Relaxed point defects in ZnGeN2 (Pna21)

Each is one defect in a periodic cell, named by the atoms that it adds and removes. Nearby atoms may have rearranged, and its site needn't be the most stable one. Unless it was free, the lattice is the bulk crystal's, which may come from another functional.

One interstitial Na atom (Ge40N80NaZn40, charge +1), relaxed in r2SCAN:
161
Lattice="0 12.8498 0 5.4466 6.4249 -10.3753 -10.8932 6.4249 -5.1876" pbc="T T T"
N -2.382 12.122 -13.723
N -5.092 16.786 -13.702
N -2.359 18.567 -13.699
N -5.089 23.195 -13.698
N -4.947 13.743 -13.539
N -2.218 15.194 -13.53
N -4.926 20.168 -13.54
N -2.199 21.599 -13.539
Zn -3.191 10.432 -12.967
Zn -5.916 12.04 -12.973
Ge -5.883 15.266 -12.972
Zn -3.199 16.882 -12.973
Zn -5.909 18.482 -12.968
Zn -0.456 18.495 -12.975
Ge -3.151 20.087 -12.969
Ge -5.876 21.674 -12.962
Ge -0.417 21.679 -12.975
Zn -0.434 11.999 -12.929
Ge -3.194 13.655 -12.943
Ge -0.407 15.316 -12.917
N -0.362 8.922 -11.11
N -3.096 13.564 -11.091
N 2.335 13.568 -11.106
N -5.809 15.349 -11.106
N -0.37 15.355 -11.072
N -3.087 19.991 -11.103
N 2.357 19.993 -11.108
N -5.809 21.764 -11.092
N -3.25 16.954 -10.952
N -0.518 18.383 -10.953
N -3.251 10.529 -10.946
N 2.197 10.533 -10.949
N -5.965 11.955 -10.946
N -0.53 11.956 -10.935
N 2.198 16.954 -10.945
N -5.968 18.388 -10.939
Zn -2.26 8.842 -10.401
Zn 3.173 8.837 -10.384
Ge -5.026 10.441 -10.373
Ge 0.425 10.439 -10.376
Ge -7.743 12.044 -10.385
Ge -2.309 12.038 -10.37
Ge 3.123 12.054 -10.373
Zn 0.448 13.648 -10.369
Zn -5.004 13.651 -10.372
Zn -7.711 15.259 -10.391
Zn -2.281 15.266 -10.372
Zn 3.155 15.255 -10.372
Ge -5.025 16.872 -10.377
Ge 0.429 16.882 -10.361
Ge -7.745 18.469 -10.375
Ge -2.295 18.462 -10.396
Ge 3.139 18.471 -10.38
Zn -4.985 20.072 -10.374
Zn 0.458 20.077 -10.385
Zn -7.707 21.679 -10.369
N 3.086 5.709 -8.513
N -5.082 10.349 -8.501
N 0.373 10.361 -8.512
N -7.797 12.142 -8.518
N -2.359 12.133 -8.507
N 3.085 12.14 -8.506
N -5.077 16.78 -8.508
N 0.373 16.778 -8.5
N -2.338 18.546 -8.533
N -7.801 18.553 -8.501
N 0.525 7.318 -8.358
N -2.182 8.766 -8.378
N 3.239 8.752 -8.356
N -7.637 15.164 -8.365
N -7.647 8.745 -8.327
N -4.923 13.741 -8.348
N 0.522 13.742 -8.347
N -2.2 15.171 -8.35
N 3.243 15.168 -8.346
N -4.902 20.164 -8.33
Ge -3.093 7.235 -7.844
Ge 2.302 7.233 -7.79
Ge -5.862 8.828 -7.778
Ge -0.408 8.838 -7.793
Zn -3.177 10.439 -7.788
Zn 2.269 10.445 -7.785
Zn -8.639 10.46 -7.828
Zn -5.902 12.05 -7.789
Zn -0.456 12.05 -7.787
Ge -8.592 13.659 -7.794
Ge -3.145 13.657 -7.783
Ge 2.297 13.658 -7.773
Ge -5.865 15.257 -7.786
Ge -0.423 15.255 -7.781
Zn -8.637 16.837 -7.841
Zn -3.174 16.865 -7.794
Zn 2.273 16.862 -7.782
Zn -5.897 18.471 -7.785
Zn -0.442 18.474 -7.791
Ge -8.595 20.072 -7.782
N -2.911 7.139 -5.983
N -8.527 7.117 -5.901
N 2.364 7.139 -5.924
N -5.829 8.895 -5.888
N -0.34 8.924 -5.927
N -8.548 13.58 -5.924
N -3.092 13.562 -5.916
N 2.356 13.566 -5.904
N -0.365 15.338 -5.914
N -5.813 15.35 -5.916
N 2.217 4.093 -5.752
N -0.485 5.516 -5.764
N -3.256 10.522 -5.757
N 2.207 10.532 -5.756
N -8.767 10.63 -5.803
N -5.98 11.95 -5.76
N -0.528 11.955 -5.762
N -8.757 16.855 -5.808
N -3.243 16.96 -5.765
N -5.99 18.388 -5.741
Zn -4.687 7.256 -5.341
Zn -7.876 9.011 -5.322
Ge -7.842 18.32 -5.259
Ge 0.44 4.001 -5.195
Ge -2.247 5.588 -5.193
Zn -10.451 7.218 -5.19
Zn 0.468 7.224 -5.202
Zn -2.216 8.866 -5.196
Ge -5.032 10.443 -5.182
Ge 0.428 10.448 -5.198
Ge -10.527 10.468 -5.192
Ge -2.304 12.042 -5.191
Ge -7.753 12.08 -5.189
Zn -4.989 13.648 -5.198
Zn 0.452 13.643 -5.191
Zn -10.449 13.651 -5.193
Zn -7.703 15.229 -5.187
Zn -2.266 15.256 -5.196
Ge -10.526 16.838 -5.189
Ge -5.021 16.871 -5.193
Na -6.685 7.291 -4.386
N -5.071 3.925 -3.325
N 0.359 3.926 -3.328
N -2.355 5.712 -3.33
N -5.075 10.38 -3.312
N 0.356 10.352 -3.33
N -2.356 12.136 -3.325
N -4.906 7.344 -3.181
N 0.524 7.317 -3.172
N -2.201 8.748 -3.174
N -4.92 13.746 -3.172
N 0.525 13.738 -3.159
N -2.198 15.171 -3.168
Ge -0.422 2.405 -2.599
Zn -3.168 4.013 -2.6
Zn -0.452 5.625 -2.604
Ge -3.136 7.236 -2.594
Ge -0.425 8.827 -2.604
Zn -3.167 10.445 -2.596
Zn -0.459 12.045 -2.603
Ge -3.143 13.658 -2.6
N -0.365 2.495 -0.729
N -0.404 8.901 -0.734
N -0.555 5.552 -0.577
N -0.529 11.95 -0.573
